Relaxed surfaces of LaMgSnSb (P4/nmm)

Miller indices refer to the conventional cell with roughly a = 4.4 Å, c = 11.6 Å. A slab's termination, or an adsorbate's site, needn't be the most stable one. Unless it was free, the lattice is the bulk crystal's, which may come from another functional.

A (102) slab (6 La, 6 Mg, 6 Sb and 6 Sn atoms), relaxed in RPBE:
24
Lattice="4.5106 0 0 0 14.5222 0 0 0 24.4768" pbc="T T F"
Mg 1.128 12.373 7.832
Sn 1.128 5.06 7.914
La 1.128 1.79 8.22
Sb 1.128 9.592 8.403
Sb 3.383 13.872 8.715
La 3.383 7.184 9.404
Sn 3.383 3.848 9.546
Mg 3.383 10.985 9.588
Mg 1.128 9.618 11.363
Sn 1.128 2.354 11.476
La 1.128 13.49 11.454
Sb 1.128 6.674 11.885
Sb 3.383 11.163 12.592
Sn 3.383 0.96 13.001
La 3.383 4.347 13.023
Mg 3.383 8.219 13.114
Mg 1.128 6.852 14.889
Sn 1.128 13.989 14.93
La 1.128 10.653 15.072
Sb 1.128 3.965 15.762
Sb 3.383 8.244 16.074
La 3.383 1.525 16.257
Mg 3.383 5.463 16.645
Sn 3.383 12.776 16.562

A (102) slab with N added as an adsorbate (12 La, 12 Mg, 1 N, 12 Sb and 12 Sn atoms), relaxed in RPBE with the first 32 atoms held:
49
Lattice="9.0211 0 0 0 14.5222 0 0 0 24.4768" pbc="T T F"
Mg 1.128 12.373 6.582
Mg 5.638 12.373 6.582
Sn 1.128 5.06 6.664
Sn 5.638 5.06 6.664
La 1.128 1.79 6.97
La 5.638 1.79 6.97
Sb 1.128 9.592 7.153
Sb 5.638 9.592 7.153
Sb 3.383 13.872 7.465
Sb 7.893 13.872 7.465
La 3.383 7.184 8.154
La 7.893 7.184 8.154
Sn 3.383 3.848 8.296
Sn 7.893 3.848 8.296
Mg 3.383 10.985 8.338
Mg 7.893 10.985 8.338
Mg 1.128 9.618 10.113
Mg 5.638 9.618 10.113
Sn 1.128 2.354 10.226
Sn 5.638 2.354 10.226
La 1.128 13.49 10.204
La 5.638 13.49 10.204
Sb 1.128 6.674 10.635
Sb 5.638 6.674 10.635
Sb 3.383 11.163 11.342
Sb 7.893 11.163 11.342
Sn 3.383 0.96 11.751
Sn 7.893 0.96 11.751
La 3.383 4.347 11.773
La 7.893 4.347 11.773
Mg 3.383 8.219 11.864
Mg 7.893 8.219 11.864
Sn 1.128 13.818 13.625
Sn 5.638 13.962 13.64
Mg 1.128 6.933 13.656
Mg 5.638 6.856 13.656
La 5.638 10.599 13.737
La 1.128 10.604 13.848
Sb 1.128 4.157 14.431
Sb 5.638 4.032 14.533
Sb 3.406 8.302 14.822
Sb 7.871 8.302 14.822
N 1.128 0.907 15.06
La 3.222 1.489 15.119
La 8.054 1.489 15.119
Sn 3.467 12.637 15.224
Sn 7.81 12.637 15.224
Mg 3.391 5.532 15.387
Mg 7.885 5.532 15.387

A (102) slab with N added as an adsorbate (12 La, 12 Mg, 1 N, 12 Sb and 12 Sn atoms), relaxed in RPBE with the first 32 atoms held:
49
Lattice="9.0211 0 0 0 14.5222 0 0 0 24.4768" pbc="T T F"
Mg 1.128 12.373 6.582
Mg 5.638 12.373 6.582
Sn 1.128 5.06 6.664
Sn 5.638 5.06 6.664
La 1.128 1.79 6.97
La 5.638 1.79 6.97
Sb 1.128 9.592 7.153
Sb 5.638 9.592 7.153
Sb 3.383 13.872 7.465
Sb 7.893 13.872 7.465
La 3.383 7.184 8.154
La 7.893 7.184 8.154
Sn 3.383 3.848 8.296
Sn 7.893 3.848 8.296
Mg 3.383 10.985 8.338
Mg 7.893 10.985 8.338
Mg 1.128 9.618 10.113
Mg 5.638 9.618 10.113
Sn 1.128 2.354 10.226
Sn 5.638 2.354 10.226
La 1.128 13.49 10.204
La 5.638 13.49 10.204
Sb 1.128 6.674 10.635
Sb 5.638 6.674 10.635
Sb 3.383 11.163 11.342
Sb 7.893 11.163 11.342
Sn 3.383 0.96 11.751
Sn 7.893 0.96 11.751
La 3.383 4.347 11.773
La 7.893 4.347 11.773
Mg 3.383 8.219 11.864
Mg 7.893 8.219 11.864
Mg 1.092 6.792 13.632
Mg 5.674 6.792 13.632
Sn 1.108 14.107 13.713
Sn 5.658 14.107 13.713
La 1.378 10.725 14.106
La 5.388 10.725 14.106
Sb 1.066 3.931 14.464
Sb 5.7 3.931 14.464
Sb 3.383 7.984 14.794
Sb 7.893 8.243 14.81
La 3.383 1.647 14.98
N 3.383 11.134 15.039
La 7.894 1.549 15.065
Sn 7.894 12.832 15.314
Mg 3.383 5.288 15.381
Mg 7.893 5.482 15.422
Sn 3.383 13.135 15.638
